Relaxed crystal structures

NiV3S6 (P-1), no spin, relaxed in r2SCAN:
{"group": "P-1", "cell": {"a": 5.71, "b": 5.603, "c": 6.423, "alpha": 65.41, "beta": 65.31, "gamma": 60.21}, "sites": [["Ni", "1a", 0, 0, 0], ["V", "1h", 0.5, 0.5, 0.5], ["V", "2i", 0.217, 0.1636, 0.4851], ["S", "2i", 0.0863, 0.7648, 0.7372], ["S", "2i", 0.246, 0.5874, 0.2477], ["S", "2i", 0.4114, 0.0897, 0.7649]]}

LiV3S6 (P-1), relaxed in r2SCAN:
{"group": "P-1", "cell": {"a": 5.736, "b": 5.779, "c": 6.957, "alpha": 90.05, "beta": 112.69, "gamma": 119.72}, "sites": [["Li", "1a", 0, 0, 0], ["V", "1g", 0, 0.5, 0.5], ["V", "2i", 0.363, 0.199, 0.5073], ["S", "2i", 0.1373, 0.907, 0.7158], ["S", "2i", 0.1934, 0.7657, 0.2741], ["S", "2i", 0.4792, 0.5751, 0.7358]]}

SrV3S6 (C2/m), relaxed in r2SCAN:
{"group": "C2/m", "cell": {"a": 14.211, "b": 10.304, "c": 5.923, "beta": 83.42}, "sites": [["Sr", "2b", 0, 0.5, 0], ["Sr", "2c", 0, 0, 0.5], ["V", "4i", 0.2481, 0, 0.726], ["V", "8j", 0.2473, 0.1565, 0.2744], ["S", "4i", 0.1535, 0, 0.1067], ["S", "4i", 0.3542, 0, 0.3983], ["S", "8j", 0.1479, 0.1718, 0.6193], ["S", "8j", 0.1616, 0.3328, 0.1081]]}

NiV3S6 (P1), relaxed in r2SCAN:
{"group": "P1", "cell": {"a": 5.905, "b": 5.85, "c": 6.51, "alpha": 63.84, "beta": 64.12, "gamma": 59.53}, "sites": [["Ni", "1a", 0, 0, 0], ["V", "1a", 0.5063, 0.4797, 0.4969], ["V", "1a", 0.213, 0.1739, 0.4756], ["V", "1a", 0.8144, 0.8403, 0.5241], ["S", "1a", 0.4163, 0.0859, 0.7611], ["S", "1a", 0.103, 0.7636, 0.7317], ["S", "1a", 0.7682, 0.4114, 0.7346], ["S", "1a", 0.9231, 0.2394, 0.2573], ["S", "1a", 0.2525, 0.5909, 0.2454], ["S", "1a", 0.601, 0.9037, 0.249]]}

CuV3S6 (R3), relaxed in r2SCAN:
{"group": "R3", "cell": {"a": 5.863, "c": 17.88}, "sites": [["Cu", "3a", 0, 0, 0.134], ["V", "9b", 0.3212, 0.0274, -0.0084], ["S", "9b", 0.6544, -0.0094, 0.0703], ["S", "3a", 0, 0, 0.9097], ["S", "3a", 0, 0, 0.257], ["S", "3a", 0, 0, 0.5806]]}

NiTa3S6 (P6322), relaxed in r2SCANh:
{"group": "P6_322", "cell": {"a": 5.752, "c": 12.142}, "sites": [["Ni", "2c", "1/3", "2/3", 0.25], ["Ta", "2a", 0, 0, 0], ["Ta", "4f", "1/3", "2/3", 0.9968], ["S", "12i", 0.3323, -0.001, 0.3716]]}

NiTa3S6 (P63/mcm), relaxed in r2SCANh:
{"group": "P6_3/mcm", "cell": {"a": 5.751, "c": 12.126}, "sites": [["Ni", "2b", 0, 0, 0], ["Ta", "2a", 0, 0, 0.25], ["Ta", "4c", "1/3", "2/3", 0.25], ["S", "12k", 0.3343, 0, 0.1215]]}

NiTa3S6 (P63/mcm), relaxed in r2SCAN:
{"group": "P6_3/mcm", "cell": {"a": 5.768, "c": 12.023}, "sites": [["Ni", "2b", 0, 0, 0], ["Ta", "2a", 0, 0, 0.25], ["Ta", "4c", "1/3", "2/3", 0.25], ["S", "12k", 0.3344, 0, 0.1204]]}

NiTa3S6 (Cm), relaxed in r2SCANh:
{"group": "Cm", "cell": {"a": 5.746, "b": 9.964, "c": 6.455, "beta": 107.36}, "sites": [["Ni", "2a", 0.8333, 0, 0.5], ["Ta", "2a", -0.0004, 0, -0.0124], ["Ta", "4b", -0.0071, 0.3315, -0.0187], ["S", "2a", 0.4212, 0, 0.2368], ["S", "4b", 0.4089, 0.3364, 0.2379], ["S", "2a", 0.247, 0, 0.731], ["S", "4b", 0.2424, 0.3336, 0.7312]]}

NiTa3S6 (Cm), relaxed in r2SCAN:
{"group": "Cm", "cell": {"a": 5.764, "b": 9.985, "c": 18.257, "beta": 96.04}, "sites": [["Ni", "2a", 0.0552, 0, 0.1657], ["Ni", "2a", 0.1653, 0, 0.4969], ["Ni", "2a", 0.9462, 0, 0.8376], ["Ta", "2a", 0.0002, 0, 0.0003], ["Ta", "4b", 0.0001, 0.3333, 0.0001], ["Ta", "2a", 0.1107, 0, 0.3315], ["Ta", "4b", 0.1106, 0.3334, 0.3315], ["Ta", "2a", 0.2236, 0, 0.6627], ["Ta", "4b", 0.2188, 0.3321, 0.6608], ["S", "2a", 0.3631, 0, 0.086], ["S", "4b", 0.3615, 0.3328, 0.086], ["S", "2a", 0.7477, 0, 0.2456], ["S", "4b", 0.7492, 0.3328, 0.2456], ["S", "2a", 0.8046, 0, 0.4172], ["S", "4b", 0.8065, 0.3327, 0.4173], ["S", "2a", 0.5278, 0, 0.576], ["S", "4b", 0.5243, 0.3339, 0.5762], ["S", "2a", 0.591, 0, 0.748], ["S", "4b", 0.5777, 0.3368, 0.7481], ["S", "2a", 0.3067, 0, 0.914], ["S", "4b", 0.3038, 0.3323, 0.914]]}
